Relaxed structures: P6/mmm HfB2(10-11) on Fm-3m Cu(110)

4 cells of HfB2(10-11) on 6 of Cu(110), with [1-210] along [1-1-1]; the film is strained by −0.9% and −1.3% in the plane and +0.4% along its normal. The learned potential PET-MAD placed the film on the substrate, for up to three pairs of terminations. DFT then relaxed up to 6 Å on each side of the interface, with the rest of the substrate held and the rest of the film rigid, and the same atoms of each slab alone.

The interface (48 B, 60 Cu and 24 Hf atoms), relaxed in r2SCAN+rVV10:
132
Lattice="5.0479 3.5694 0 -5.0479 7.1388 0 0 0 38.4" pbc="T T F"
Cu -1.258 1.783 7.18
Cu 1.266 1.783 7.18
Cu -3.782 5.352 7.18
Cu -1.258 5.352 7.18
Cu 1.266 5.352 7.18
Cu -1.258 8.921 7.18
Cu -2.52 3.568 8.315
Cu 0.004 3.568 8.315
Cu 2.528 3.568 8.315
Cu -5.044 7.137 8.315
Cu -2.52 7.137 8.315
Cu 0.004 7.137 8.315
Cu -1.257 1.785 9.613
Cu 1.267 1.785 9.613
Cu -3.781 5.354 9.613
Cu -1.257 5.354 9.613
Cu 1.267 5.354 9.613
Cu -1.257 8.924 9.613
Cu 0.001 0 10.848
Cu -2.523 3.569 10.848
Cu 0.001 3.569 10.848
Cu 2.525 3.569 10.848
Cu -2.523 7.139 10.848
Cu 0.001 7.139 10.848
Cu -1.262 1.785 12.086
Cu 1.262 1.785 12.086
Cu -3.786 5.354 12.086
Cu -1.262 5.354 12.086
Cu 1.262 5.354 12.086
Cu -1.262 8.924 12.086
Cu 0.014 3.61 13.336
Cu 2.476 3.571 13.339
Cu -2.521 7.103 13.334
Cu -0.017 10.652 13.289
Cu -2.525 3.585 13.393
Cu 0.005 7.133 13.408
Cu 3.748 5.317 14.424
Cu 1.218 1.699 14.533
Cu -3.763 5.341 14.588
Cu -1.225 5.354 14.627
Cu -1.367 8.889 14.581
Cu 1.282 5.634 15.002
Cu -0.085 3.477 15.747
Cu -0.098 10.616 15.7
Cu 2.287 3.527 15.795
Cu -2.503 6.99 15.893
Cu -0.003 7.583 16.108
Cu -2.578 4.032 16.441
Cu 3.514 5.361 16.678
Cu 1.054 1.452 16.974
Cu -0.46 5.463 17.008
Cu -1.405 9.338 17.163
Cu -4.118 5.957 17.814
Cu 1.713 4.862 18.047
Cu -0.413 3.217 18.169
Cu -1.873 7.343 18.173
Cu 0.648 7.084 18.523
Cu 4.313 4.198 18.595
Cu 1.913 2.551 18.744
Cu -2.067 4.987 18.66
B 0.099 2.231 20.02
B 2.614 4.027 20.04
B -1.169 6.672 20.031
B 1.352 8.476 20.015
Hf 0.252 4.675 20.348
Hf 2.787 6.429 20.315
Hf -3.527 7.338 20.317
Hf -0.983 9.114 20.305
B 4.214 4.435 20.693
B -2.102 5.325 20.724
B 0.418 7.11 20.679
B 1.678 2.661 20.756
B 2.342 1.723 22.12
B 4.861 3.51 22.113
B -1.453 4.4 22.123
B 1.073 6.191 22.117
Hf -0.032 2.394 22.473
Hf 2.497 4.182 22.474
Hf -1.292 6.856 22.471
Hf 1.23 8.639 22.466
B 0.135 4.84 22.825
B 2.657 6.62 22.819
B -3.649 7.511 22.818
B -1.123 9.299 22.817
B 0.769 3.94 24.271
B 3.292 5.726 24.272
B -3.018 6.617 24.27
B -0.492 8.402 24.268
Hf 2.196 1.923 24.619
Hf 4.719 3.709 24.617
Hf -1.592 4.601 24.619
Hf 0.933 6.386 24.62
B -0.17 2.591 24.977
B 2.354 4.375 24.977
B -1.431 7.053 24.977
B 1.092 8.837 24.977
B 0.469 1.688 26.409
B 2.993 3.473 26.409
B -0.793 6.15 26.409
B 1.731 7.935 26.409
Hf 0.624 4.147 26.756
Hf 3.148 5.932 26.756
Hf -3.162 6.824 26.756
Hf -0.638 8.609 26.756
B 2.048 2.132 27.108
B 4.572 3.917 27.108
B -1.738 4.809 27.108
B 0.786 6.594 27.108
B -1.101 3.907 28.563
B 1.422 5.692 28.563
B -2.364 8.369 28.563
B 0.16 10.153 28.563
Hf 0.326 1.889 28.866
Hf 2.85 3.674 28.866
Hf -0.936 6.351 28.866
Hf 1.588 8.136 28.866
B 0.492 4.332 29.245
B 3.016 6.117 29.245
B -3.294 7.009 29.245
B -0.77 8.794 29.245
B 1.149 3.405 30.777
B 3.673 5.189 30.777
B -2.637 6.082 30.777
B -0.113 7.866 30.777
Hf -1.217 4.076 31.009
Hf 1.307 5.861 31.009
Hf -2.479 8.538 31.009
Hf 0.045 10.323 31.009
B 0.243 2.009 31.271
B 2.767 3.793 31.271
B -1.019 6.47 31.271
B 1.505 8.255 31.271

The strained slab of P6/mmm HfB2(10-11) alone (48 B and 24 Hf atoms), relaxed in r2SCAN+rVV10:
72
Lattice="5.0479 3.5694 0 -5.0479 7.1388 0 0 0 25.6" pbc="T T F"
B 0.04 2.26 7.191
B 2.564 4.045 7.191
B -1.221 6.722 7.191
B 1.303 8.506 7.191
Hf 0.26 4.627 7.432
Hf 2.784 6.411 7.432
Hf -3.526 7.304 7.432
Hf -1.002 9.088 7.432
B 1.663 2.643 7.711
B 4.187 4.427 7.711
B -2.123 5.32 7.711
B 0.401 7.104 7.711
B 2.321 1.713 9.203
B 4.844 3.497 9.203
B -1.465 4.39 9.203
B 1.059 6.174 9.203
Hf -0.038 2.37 9.607
Hf 2.486 4.155 9.607
Hf -1.3 6.832 9.607
Hf 1.224 8.617 9.607
B 0.126 4.816 9.909
B 2.65 6.601 9.909
B -3.66 7.493 9.909
B -1.136 9.278 9.909
B 0.761 3.918 11.379
B 3.285 5.703 11.379
B -3.025 6.595 11.379
B -0.501 8.38 11.379
Hf 2.19 1.898 11.725
Hf 4.714 3.682 11.725
Hf -1.596 4.575 11.725
Hf 0.928 6.359 11.725
B -0.177 2.567 12.086
B 2.347 4.352 12.086
B -1.439 7.029 12.086
B 1.085 8.814 12.086
B 0.462 1.665 13.518
B 2.985 3.449 13.518
B -0.801 6.127 13.518
B 1.724 7.911 13.518
Hf 0.616 4.123 13.865
Hf 3.14 5.908 13.865
Hf -3.17 6.801 13.865
Hf -0.646 8.585 13.865
B 2.041 2.109 14.217
B 4.565 3.893 14.217
B -1.745 4.786 14.217
B 0.779 6.571 14.217
B -1.109 3.884 15.672
B 1.415 5.668 15.672
B -2.371 8.345 15.672
B 0.153 10.13 15.672
Hf 0.318 1.866 15.975
Hf 2.842 3.65 15.975
Hf -0.944 6.327 15.975
Hf 1.58 8.112 15.975
B 0.484 4.308 16.354
B 3.008 6.093 16.354
B -3.302 6.985 16.354
B -0.778 8.77 16.354
B 1.141 3.381 17.886
B 3.665 5.165 17.886
B -2.644 6.058 17.886
B -0.121 7.843 17.886
Hf -1.225 4.053 18.118
Hf 1.299 5.838 18.118
Hf -2.487 8.514 18.118
Hf 0.037 10.299 18.118
B 0.236 1.985 18.38
B 2.76 3.77 18.38
B -1.026 6.447 18.38
B 1.498 8.231 18.38
